Relaxed structures from a DFT study of these cases:
- (dimethylamino)dimethyl(3,3,3-trifluoropropyl)silane adsorbed on bare Ru(0001)
- the reaction SiMe2(C2H4CF3)(NMe2) → C7H15F3NSi* + H* (by C-H scission; SiMe2(C2H4CF3)(NMe2) = (dimethylamino)dimethyl(3,3,3-trifluoropropyl)silane) on bare Ru(0001)
- the reaction SiMe2(C2H4CF3)(NMe2) → SiMe2(C2H4CF3)* + NMe2* (SiMe2(C2H4CF3)(NMe2) = (dimethylamino)dimethyl(3,3,3-trifluoropropyl)silane) on bare Ru(0001)

They can include metastable forms and reference structures, such as a clean host or a free molecule. Learned potentials proposed many of the starting structures, and made any amorphous part.

A slab (C7F3H16NRu64Si), relaxed in r2SCAN+rVV10 with the first 32 atoms held:
92
Lattice="10.788 0 0 -5.394 9.3427 0 0 0 27.5" pbc="T T F"
Ru 0 1.557 6
Ru 2.697 1.557 6
Ru 5.394 1.557 6
Ru 8.091 1.557 6
Ru -1.348 3.893 6
Ru 1.348 3.893 6
Ru 4.045 3.893 6
Ru 6.743 3.893 6
Ru -2.697 6.228 6
Ru 0 6.228 6
Ru 2.697 6.228 6
Ru 5.394 6.228 6
Ru -4.045 8.564 6
Ru -1.348 8.564 6
Ru 1.348 8.564 6
Ru 4.045 8.564 6
Ru 1.348 0.779 8.126
Ru 4.045 0.779 8.126
Ru 6.743 0.779 8.126
Ru 9.44 0.779 8.126
Ru 0 3.114 8.126
Ru 2.697 3.114 8.126
Ru 5.394 3.114 8.126
Ru 8.091 3.114 8.126
Ru -1.348 5.45 8.126
Ru 1.348 5.45 8.126
Ru 4.045 5.45 8.126
Ru 6.743 5.45 8.126
Ru -2.697 7.786 8.126
Ru 0 7.786 8.126
Ru 2.697 7.786 8.126
Ru 5.394 7.786 8.126
Ru 1.349 3.891 10.248
Ru 6.741 3.895 10.25
Ru 2.693 6.231 10.248
Ru 1.343 8.565 10.244
Ru 4.046 8.565 10.245
Ru 0.008 1.553 10.259
Ru 2.687 1.553 10.266
Ru 5.394 1.559 10.254
Ru 8.089 1.558 10.259
Ru -1.349 3.895 10.259
Ru 4.041 3.894 10.25
Ru -2.698 6.231 10.258
Ru -0.004 6.232 10.252
Ru 5.39 6.232 10.254
Ru -4.045 8.576 10.263
Ru -1.353 8.566 10.257
Ru 4.059 0.78 12.317
Ru 6.754 0.776 12.297
Ru 9.401 0.779 12.29
Ru -0.014 3.134 12.298
Ru 2.706 3.15 12.286
Ru 5.405 3.134 12.292
Ru 8.074 3.112 12.298
Ru 6.729 5.448 12.297
Ru -1.348 5.461 12.304
Ru 1.351 5.46 12.299
Ru 4.037 5.451 12.304
Ru -2.697 7.769 12.304
Ru 0.007 7.777 12.301
Ru 2.683 7.784 12.298
Ru 5.381 7.757 12.289
Ru 1.34 0.785 12.423
H 4.632 0.71 14.404
H -0.044 2.694 14.54
H 9.801 0.529 14.639
H -3.03 7.406 14.644
N 1.098 0.912 14.755
H 5.413 8.419 14.841
H 1.682 2.959 14.918
H 3.974 2.245 15.037
C 10.694 0.123 15.14
C 0.82 2.321 15.123
H -0.657 7.475 15.123
C 4.094 1.182 15.254
F -1.813 5.078 15.344
C -2.743 7.802 15.635
Si 2.516 0.328 15.73
C -1.332 7.319 15.974
H 4.805 1.099 16.084
H 10.508 0.176 16.221
H 0.538 2.412 16.179
C -1.281 5.854 16.31
H -3.469 7.373 16.336
F -0.013 5.43 16.501
H -0.902 7.84 16.835
F -1.959 5.574 17.447
C 2.209 0.763 17.528
H 2.334 1.83 17.723
H 1.226 0.462 17.896
H 2.95 0.236 18.136

A slab (C7F3H16NRu64Si), relaxed in r2SCAN+rVV10 with the first 32 atoms held:
92
Lattice="10.788 0 0 -5.394 9.3427 0 0 0 27.5" pbc="T T F"
Ru 0 1.557 6
Ru 2.697 1.557 6
Ru 5.394 1.557 6
Ru 8.091 1.557 6
Ru -1.348 3.893 6
Ru 1.348 3.893 6
Ru 4.045 3.893 6
Ru 6.743 3.893 6
Ru -2.697 6.228 6
Ru 0 6.228 6
Ru 2.697 6.228 6
Ru 5.394 6.228 6
Ru -4.045 8.564 6
Ru -1.348 8.564 6
Ru 1.348 8.564 6
Ru 4.045 8.564 6
Ru 1.348 0.779 8.126
Ru 4.045 0.779 8.126
Ru 6.743 0.779 8.126
Ru 9.44 0.779 8.126
Ru 0 3.114 8.126
Ru 2.697 3.114 8.126
Ru 5.394 3.114 8.126
Ru 8.091 3.114 8.126
Ru -1.348 5.45 8.126
Ru 1.348 5.45 8.126
Ru 4.045 5.45 8.126
Ru 6.743 5.45 8.126
Ru -2.697 7.786 8.126
Ru 0 7.786 8.126
Ru 2.697 7.786 8.126
Ru 5.394 7.786 8.126
Ru 1.347 3.895 10.25
Ru 6.743 3.891 10.249
Ru -2.701 6.23 10.248
Ru -4.051 8.565 10.244
Ru -1.348 8.565 10.245
Ru 0 1.558 10.255
Ru 2.695 1.558 10.258
Ru 5.402 1.552 10.259
Ru 8.081 1.554 10.265
Ru -1.353 3.895 10.25
Ru 4.045 3.894 10.259
Ru -0.003 6.233 10.254
Ru 2.696 6.23 10.258
Ru 5.39 6.232 10.251
Ru 1.348 8.576 10.263
Ru 4.041 8.567 10.257
Ru 1.358 0.774 12.297
Ru 4.007 0.78 12.289
Ru 9.452 0.779 12.315
Ru 0.009 3.134 12.293
Ru 2.681 3.113 12.299
Ru 5.38 3.133 12.298
Ru 8.1 3.149 12.287
Ru -1.357 5.45 12.304
Ru 1.336 5.447 12.298
Ru 4.045 5.459 12.304
Ru 6.745 5.46 12.299
Ru -2.712 7.784 12.297
Ru -0.012 7.758 12.29
Ru 2.698 7.771 12.305
Ru 5.401 7.78 12.3
Ru 6.737 0.785 12.425
H 10.041 0.817 14.43
H 5.323 2.665 14.542
H 4.42 0.479 14.642
H 2.415 7.422 14.651
N 6.498 0.905 14.759
H 0.063 8.391 14.836
H 7.041 2.962 14.927
C 5.322 0.091 15.14
C 6.191 2.308 15.128
H 9.344 2.311 15.099
H 4.795 7.555 15.094
C 9.487 1.245 15.289
F 3.693 5.127 15.319
C 2.708 7.826 15.637
Si 7.924 0.349 15.738
C 4.135 7.376 15.954
H -0.598 1.155 16.126
H 5.135 0.133 16.223
H 5.903 2.393 16.183
C 4.228 5.91 16.279
H 2.005 7.381 16.35
F 5.508 5.513 16.441
H 4.564 7.901 16.812
F 3.578 5.606 17.426
C 7.594 0.76 17.538
H 7.667 1.83 17.741
H 6.628 0.408 17.903
H 8.361 0.267 18.142

A slab (C7F3H16NRu64Si), relaxed in r2SCAN+rVV10 with the first 32 atoms held:
92
Lattice="10.788 0 0 -5.394 9.3427 0 0 0 27.5" pbc="T T F"
Ru 0 1.557 6
Ru 2.697 1.557 6
Ru 5.394 1.557 6
Ru 8.091 1.557 6
Ru -1.348 3.893 6
Ru 1.348 3.893 6
Ru 4.045 3.893 6
Ru 6.743 3.893 6
Ru -2.697 6.228 6
Ru 0 6.228 6
Ru 2.697 6.228 6
Ru 5.394 6.228 6
Ru -4.045 8.564 6
Ru -1.348 8.564 6
Ru 1.348 8.564 6
Ru 4.045 8.564 6
Ru 1.348 0.779 8.126
Ru 4.045 0.779 8.126
Ru 6.743 0.779 8.126
Ru 9.44 0.779 8.126
Ru 0 3.114 8.126
Ru 2.697 3.114 8.126
Ru 5.394 3.114 8.126
Ru 8.091 3.114 8.126
Ru -1.348 5.45 8.126
Ru 1.348 5.45 8.126
Ru 4.045 5.45 8.126
Ru 6.743 5.45 8.126
Ru -2.697 7.786 8.126
Ru 0 7.786 8.126
Ru 2.697 7.786 8.126
Ru 5.394 7.786 8.126
Ru -1.35 8.566 10.248
Ru -0.006 1.558 10.254
Ru 2.695 1.557 10.254
Ru 5.39 1.561 10.254
Ru 8.092 1.557 10.256
Ru -1.347 3.896 10.258
Ru 1.345 3.893 10.252
Ru 4.047 3.891 10.256
Ru 6.739 3.894 10.252
Ru -2.7 6.229 10.252
Ru -0.005 6.232 10.259
Ru 2.695 6.232 10.255
Ru 5.394 6.23 10.253
Ru -4.047 8.565 10.254
Ru 1.346 8.56 10.257
Ru 4.043 8.569 10.251
Ru 1.341 0.782 12.309
Ru 4.031 0.783 12.299
Ru 6.727 0.768 12.326
Ru 9.453 0.769 12.296
Ru 0.01 3.12 12.301
Ru 2.695 3.118 12.302
Ru 5.365 3.128 12.298
Ru 8.095 3.13 12.324
Ru -1.347 5.464 12.303
Ru 1.344 5.451 12.307
Ru 4.042 5.454 12.303
Ru 6.735 5.464 12.301
Ru -2.696 7.783 12.306
Ru -0.014 7.777 12.302
Ru 2.701 7.777 12.3
Ru 5.386 7.788 12.304
H 6.475 0.916 14.309
H 7.923 3.183 14.367
H 4.832 4.23 15.015
H 3.926 1.134 15.179
H 7.832 0.255 15.285
H 9.081 2.219 15.34
F 1.381 0.619 15.402
C 6.894 0.811 15.374
C 8.171 2.82 15.421
H 3.029 2.553 15.685
H 6.145 5.147 15.742
H 6.151 0.203 15.889
C 3.442 1.606 16.043
N 7.079 2.086 15.974
H 8.382 3.735 15.978
C 5.307 4.481 15.971
C 2.274 0.73 16.411
H 4.586 5.056 16.558
F -2.734 8.82 16.732
Si 5.858 2.957 16.893
C 4.403 1.814 17.212
F 1.592 1.212 17.473
H 4.762 0.85 17.586
H 3.854 2.265 18.046
H 7.521 4.046 18.378
C 6.621 3.444 18.523
H 6.901 2.565 19.107
H 5.923 4.039 19.117

A slab (C7F3H16NRu64Si), relaxed in r2SCAN+rVV10 with the first 32 atoms held:
92
Lattice="10.788 0 0 -5.394 9.3427 0 0 0 27.5" pbc="T T F"
Ru 0 1.557 6
Ru 2.697 1.557 6
Ru 5.394 1.557 6
Ru 8.091 1.557 6
Ru -1.348 3.893 6
Ru 1.348 3.893 6
Ru 4.045 3.893 6
Ru 6.743 3.893 6
Ru -2.697 6.228 6
Ru 0 6.228 6
Ru 2.697 6.228 6
Ru 5.394 6.228 6
Ru -4.045 8.564 6
Ru -1.348 8.564 6
Ru 1.348 8.564 6
Ru 4.045 8.564 6
Ru 1.348 0.779 8.126
Ru 4.045 0.779 8.126
Ru 6.743 0.779 8.126
Ru 9.44 0.779 8.126
Ru 0 3.114 8.126
Ru 2.697 3.114 8.126
Ru 5.394 3.114 8.126
Ru 8.091 3.114 8.126
Ru -1.348 5.45 8.126
Ru 1.348 5.45 8.126
Ru 4.045 5.45 8.126
Ru 6.743 5.45 8.126
Ru -2.697 7.786 8.126
Ru 0 7.786 8.126
Ru 2.697 7.786 8.126
Ru 5.394 7.786 8.126
Ru 0.001 1.559 10.247
Ru 8.086 1.555 10.248
Ru 5.39 6.226 10.247
Ru -4.046 8.569 10.247
Ru 4.044 8.568 10.249
Ru 2.698 1.558 10.256
Ru 5.392 1.57 10.265
Ru -1.348 3.894 10.26
Ru 1.346 3.892 10.257
Ru 4.05 3.887 10.271
Ru 6.728 3.891 10.257
Ru -2.699 6.231 10.257
Ru -0.005 6.23 10.25
Ru 2.699 6.229 10.253
Ru -1.352 8.566 10.254
Ru 1.347 8.567 10.252
Ru 6.756 0.745 12.284
Ru 1.333 0.774 12.301
Ru 4.035 0.772 12.314
Ru 9.447 0.766 12.295
Ru 0.005 3.111 12.299
Ru 2.679 3.121 12.303
Ru 8.101 3.114 12.302
Ru -1.34 5.469 12.297
Ru 1.345 5.463 12.298
Ru 4.019 5.469 12.294
Ru 6.748 5.491 12.29
Ru -2.706 7.785 12.299
Ru 0.002 7.771 12.295
Ru 2.695 7.792 12.305
Ru 5.391 7.801 12.297
Ru 5.395 3.122 12.428
H 7.881 3.504 14.302
H 3.693 0.593 14.578
H 6.466 5.305 14.6
H 2.131 3.625 14.679
H 7.375 1.83 14.799
N 5.816 3.292 14.809
H 4.733 5.118 14.943
H 5.351 0.093 14.994
C 7.229 2.896 14.981
C 5.724 4.722 15.173
H 1.807 2.026 15.346
C 4.463 0.609 15.37
F -0.319 3.431 15.48
C 2.014 3.064 15.619
Si 4.821 2.318 15.992
H 7.613 3.15 15.977
H 4.054 0.004 16.187
H 5.951 4.888 16.237
C 0.767 3.601 16.267
C 3.242 3.198 16.507
F 0.856 4.918 16.537
H 3.441 4.251 16.722
H 6.706 1.537 17.447
F 0.49 2.981 17.438
H 3.023 2.739 17.479
C 5.82 2.162 17.57
H 6.14 3.123 17.979
H 5.188 1.685 18.324

A slab (C7F3H16NRu64Si), relaxed in r2SCAN+rVV10 with the first 32 atoms held:
92
Lattice="10.788 0 0 -5.394 9.3427 0 0 0 27.5" pbc="T T F"
Ru 0 1.557 6
Ru 2.697 1.557 6
Ru 5.394 1.557 6
Ru 8.091 1.557 6
Ru -1.348 3.893 6
Ru 1.348 3.893 6
Ru 4.045 3.893 6
Ru 6.743 3.893 6
Ru -2.697 6.228 6
Ru 0 6.228 6
Ru 2.697 6.228 6
Ru 5.394 6.228 6
Ru -4.045 8.564 6
Ru -1.348 8.564 6
Ru 1.348 8.564 6
Ru 4.045 8.564 6
Ru 1.348 0.779 8.126
Ru 4.045 0.779 8.126
Ru 6.743 0.779 8.126
Ru 9.44 0.779 8.126
Ru 0 3.114 8.126
Ru 2.697 3.114 8.126
Ru 5.394 3.114 8.126
Ru 8.091 3.114 8.126
Ru -1.348 5.45 8.126
Ru 1.348 5.45 8.126
Ru 4.045 5.45 8.126
Ru 6.743 5.45 8.126
Ru -2.697 7.786 8.126
Ru 0 7.786 8.126
Ru 2.697 7.786 8.126
Ru 5.394 7.786 8.126
Ru 6.74 3.896 10.25
Ru 0 6.227 10.247
Ru 2.693 6.227 10.247
Ru -1.351 8.57 10.245
Ru 1.347 8.564 10.249
Ru 4.044 8.569 10.245
Ru 0.007 1.554 10.265
Ru 2.686 1.554 10.265
Ru 5.39 1.557 10.253
Ru 8.091 1.556 10.253
Ru -1.35 3.895 10.257
Ru 1.346 3.892 10.256
Ru 4.044 3.896 10.258
Ru -2.698 6.228 10.26
Ru 5.39 6.229 10.26
Ru -4.047 8.577 10.257
Ru 4.076 0.787 12.289
Ru 6.739 0.778 12.305
Ru 9.401 0.785 12.289
Ru -0.016 3.129 12.311
Ru 2.706 3.128 12.309
Ru 5.403 3.111 12.298
Ru 8.075 3.116 12.298
Ru 6.744 5.44 12.301
Ru -1.348 5.456 12.3
Ru 1.34 5.467 12.299
Ru 4.039 5.454 12.302
Ru -2.684 7.761 12.293
Ru 0.007 7.782 12.297
Ru 2.681 7.788 12.295
Ru 5.378 7.766 12.292
Ru 1.346 0.771 12.423
H 5.596 7.989 14.52
H -0.187 3.568 14.596
H 2.655 3.589 14.559
H -2.872 8.019 14.559
N 1.338 0.427 14.764
H 10.018 0.107 14.853
H 3.452 0.16 14.882
C 5.555 8.935 15.095
C -2.864 8.97 15.122
H 3.716 2.375 15.271
F 3.961 5.749 15.345
H -1.153 2.335 15.417
C -0.241 2.929 15.493
C 2.829 2.982 15.472
Si 1.302 1.934 15.776
F 5.383 4.256 16.019
H 5.553 8.639 16.153
H -2.869 8.695 16.186
H -0.368 3.62 16.334
C 4.247 4.892 16.349
C 3.11 3.943 16.629
H 2.243 4.568 16.862
F 4.522 5.655 17.434
H 3.379 3.4 17.538
C 1.312 1.411 17.58
H 0.466 0.77 17.835
H 2.227 0.899 17.882
H 1.222 2.308 18.199

A slab (C7F3H16NRu64Si), relaxed in r2SCAN+rVV10 with the first 32 atoms held:
92
Lattice="10.788 0 0 -5.394 9.3427 0 0 0 27.5" pbc="T T F"
Ru 0 1.557 6
Ru 2.697 1.557 6
Ru 5.394 1.557 6
Ru 8.091 1.557 6
Ru -1.348 3.893 6
Ru 1.348 3.893 6
Ru 4.045 3.893 6
Ru 6.743 3.893 6
Ru -2.697 6.228 6
Ru 0 6.228 6
Ru 2.697 6.228 6
Ru 5.394 6.228 6
Ru -4.045 8.564 6
Ru -1.348 8.564 6
Ru 1.348 8.564 6
Ru 4.045 8.564 6
Ru 1.348 0.779 8.126
Ru 4.045 0.779 8.126
Ru 6.743 0.779 8.126
Ru 9.44 0.779 8.126
Ru 0 3.114 8.126
Ru 2.697 3.114 8.126
Ru 5.394 3.114 8.126
Ru 8.091 3.114 8.126
Ru -1.348 5.45 8.126
Ru 1.348 5.45 8.126
Ru 4.045 5.45 8.126
Ru 6.743 5.45 8.126
Ru -2.697 7.786 8.126
Ru 0 7.786 8.126
Ru 2.697 7.786 8.126
Ru 5.394 7.786 8.126
Ru -0.002 1.556 10.246
Ru 8.091 1.556 10.247
Ru -1.349 3.892 10.249
Ru 1.345 3.899 10.249
Ru 6.739 3.897 10.247
Ru 2.692 1.556 10.259
Ru 5.392 1.558 10.256
Ru 4.048 3.907 10.257
Ru -2.702 6.227 10.253
Ru -0.001 6.227 10.253
Ru 2.704 6.224 10.264
Ru 5.381 6.227 10.271
Ru -4.049 8.567 10.258
Ru -1.35 8.569 10.251
Ru 1.347 8.565 10.254
Ru 4.042 8.563 10.254
Ru 1.336 0.775 12.3
Ru 4.051 0.761 12.297
Ru 6.741 0.786 12.3
Ru 9.434 0.793 12.3
Ru -0.022 3.115 12.296
Ru 2.683 3.106 12.303
Ru 5.419 3.09 12.289
Ru 8.099 3.109 12.297
Ru -1.35 5.448 12.305
Ru 1.306 5.455 12.285
Ru 6.765 5.464 12.294
Ru -2.692 7.782 12.299
Ru -0.02 7.793 12.295
Ru 2.691 7.8 12.311
Ru 5.4 7.795 12.303
Ru 4.043 5.445 12.428
H 3.151 3.086 14.29
H 5.413 3.427 14.597
H 2.623 8.133 14.608
H 6.066 8.019 14.673
H 1.941 4.349 14.793
N 3.981 4.984 14.814
H 6.103 5.027 14.942
C 2.94 3.948 14.975
H 1.402 6.921 15.046
C 5.272 4.358 15.173
H 4.834 9.09 15.34
C 2.286 7.453 15.409
F 1.711 0.91 15.453
C 5.639 8.403 15.613
H 2.967 3.48 15.967
Si 3.621 6.317 16.009
H 5.308 4.075 16.235
H 1.964 8.1 16.232
C -4.064 9.228 16.249
C 5.159 7.272 16.51
F -2.959 8.506 16.515
H 5.983 6.586 16.726
F 0.935 0.439 17.42
H 2.048 5.035 17.48
H 4.87 7.694 17.481
C 3.025 5.509 17.592
H 3.717 4.762 17.987
H 2.922 6.288 18.351

A slab (C7F3H16NRu64Si), relaxed in r2SCAN+rVV10 with the first 32 atoms held:
92
Lattice="10.788 0 0 -5.394 9.3427 0 0 0 27.5" pbc="T T F"
Ru 0 1.557 6
Ru 2.697 1.557 6
Ru 5.394 1.557 6
Ru 8.091 1.557 6
Ru -1.348 3.893 6
Ru 1.348 3.893 6
Ru 4.045 3.893 6
Ru 6.743 3.893 6
Ru -2.697 6.228 6
Ru 0 6.228 6
Ru 2.697 6.228 6
Ru 5.394 6.228 6
Ru -4.045 8.564 6
Ru -1.348 8.564 6
Ru 1.348 8.564 6
Ru 4.045 8.564 6
Ru 1.348 0.779 8.126
Ru 4.045 0.779 8.126
Ru 6.743 0.779 8.126
Ru 9.44 0.779 8.126
Ru 0 3.114 8.126
Ru 2.697 3.114 8.126
Ru 5.394 3.114 8.126
Ru 8.091 3.114 8.126
Ru -1.348 5.45 8.126
Ru 1.348 5.45 8.126
Ru 4.045 5.45 8.126
Ru 6.743 5.45 8.126
Ru -2.697 7.786 8.126
Ru 0 7.786 8.126
Ru 2.697 7.786 8.126
Ru 5.394 7.786 8.126
Ru 5.386 1.553 10.247
Ru 4.047 3.909 10.248
Ru 2.697 6.225 10.243
Ru -1.352 8.561 10.228
Ru 4.045 8.572 10.249
Ru 2.687 1.547 10.253
Ru 0.01 1.559 10.256
Ru 8.088 1.56 10.257
Ru -1.349 3.893 10.258
Ru 1.337 3.903 10.252
Ru 6.745 3.9 10.257
Ru -2.701 6.232 10.255
Ru 0.003 6.232 10.253
Ru 5.389 6.23 10.256
Ru -4.039 8.573 10.257
Ru 1.345 8.569 10.251
Ru 4.038 0.833 12.332
Ru 6.756 0.779 12.316
Ru 9.422 0.794 12.305
Ru -0.025 3.142 12.296
Ru 2.717 3.137 12.295
Ru 5.403 3.106 12.313
Ru 8.095 3.133 12.298
Ru -1.352 5.457 12.302
Ru 1.335 5.476 12.299
Ru 4.048 5.494 12.299
Ru 6.75 5.469 12.301
Ru -2.679 7.769 12.289
Ru -0.009 7.781 12.288
Ru 2.699 7.766 12.32
Ru 5.392 7.768 12.29
Ru 1.335 0.759 12.404
H 2.697 9.342 13.399
C 3.889 2.172 14.036
H 3.135 3.046 14.166
H 4.816 2.613 14.473
N 1.354 0.796 14.711
H -0.534 1.745 14.786
H 0.842 2.866 14.827
H -4.025 8.02 14.933
H -1.692 7.985 14.892
H 5.155 8.764 14.922
H 0.489 9.111 14.907
C 0.476 1.896 15.182
Si 3.068 1.037 15.281
C -4.601 8.883 15.269
F 0.416 6.565 15.651
C -1.509 8.734 15.672
C -0.002 8.892 15.865
H 0.42 1.917 16.277
C 0.651 7.651 16.412
H -4.611 8.912 16.368
F 1.99 7.796 16.497
H 5.646 0.358 16.557
H -1.965 8.361 16.597
H 2.625 2.965 16.826
C 3.006 1.947 16.921
H 4.019 2.019 17.327
H 2.399 1.422 17.665
F 0.211 7.354 17.657

A slab (C7F3H16NRu64Si), relaxed in r2SCAN+rVV10 with the first 32 atoms held:
92
Lattice="10.788 0 0 -5.394 9.3427 0 0 0 27.5" pbc="T T F"
Ru 0 1.557 6
Ru 2.697 1.557 6
Ru 5.394 1.557 6
Ru 8.091 1.557 6
Ru -1.348 3.893 6
Ru 1.348 3.893 6
Ru 4.045 3.893 6
Ru 6.743 3.893 6
Ru -2.697 6.228 6
Ru 0 6.228 6
Ru 2.697 6.228 6
Ru 5.394 6.228 6
Ru -4.045 8.564 6
Ru -1.348 8.564 6
Ru 1.348 8.564 6
Ru 4.045 8.564 6
Ru 1.348 0.779 8.126
Ru 4.045 0.779 8.126
Ru 6.743 0.779 8.126
Ru 9.44 0.779 8.126
Ru 0 3.114 8.126
Ru 2.697 3.114 8.126
Ru 5.394 3.114 8.126
Ru 8.091 3.114 8.126
Ru -1.348 5.45 8.126
Ru 1.348 5.45 8.126
Ru 4.045 5.45 8.126
Ru 6.743 5.45 8.126
Ru -2.697 7.786 8.126
Ru 0 7.786 8.126
Ru 2.697 7.786 8.126
Ru 5.394 7.786 8.126
Ru 5.386 1.555 10.247
Ru -0.009 6.23 10.22
Ru 2.703 6.233 10.224
Ru 5.385 6.228 10.247
Ru -4.058 8.574 10.242
Ru 1.349 8.565 10.244
Ru 0.008 1.564 10.266
Ru 2.686 1.562 10.267
Ru 8.08 1.563 10.252
Ru -1.349 3.898 10.255
Ru 1.347 3.894 10.272
Ru 4.037 3.897 10.259
Ru 6.742 3.892 10.26
Ru -2.704 6.224 10.257
Ru -1.347 8.576 10.257
Ru 4.044 8.557 10.252
Ru 4.075 0.758 12.289
Ru 6.714 0.784 12.304
Ru 9.387 0.78 12.278
Ru 5.419 3.117 12.289
Ru 8.057 3.129 12.294
Ru 6.732 5.426 12.293
Ru -1.359 5.46 12.286
Ru 1.346 5.469 12.311
Ru 4.053 5.481 12.295
Ru -2.664 7.77 12.288
Ru 0.019 7.784 12.29
Ru 2.678 7.771 12.288
Ru 1.31 0.706 12.365
Ru -0.028 3.128 12.354
Ru 2.7 3.115 12.377
Ru 5.411 7.808 12.365
N -4.72 8.897 14.066
H 3.312 2.5 14.216
H -2.81 7.907 14.342
H 9.577 0.524 14.425
H -0.659 2.802 14.398
Si 1.419 4.443 14.474
H 0.362 7.244 14.799
C 2.838 3.232 14.929
C -3.678 8.309 14.909
C 10.411 0.033 14.963
C -0.178 3.569 15.046
H -0.962 4.307 15.23
H 3.684 3.797 15.327
H 2.635 6.288 15.537
H -4.076 7.471 15.495
H 4.57 8.541 15.515
H -3.255 9.064 15.586
H 0.022 0.764 15.677
H 2.443 2.563 15.701
C 1.673 5.82 15.777
C 0.579 6.875 15.813
H 0.037 3.034 15.978
F 2.014 8.732 16.13
H -0.357 6.48 16.218
C 0.93 8.09 16.623
F -0.082 8.985 16.633
H 1.776 5.347 16.762
F 1.207 7.797 17.912
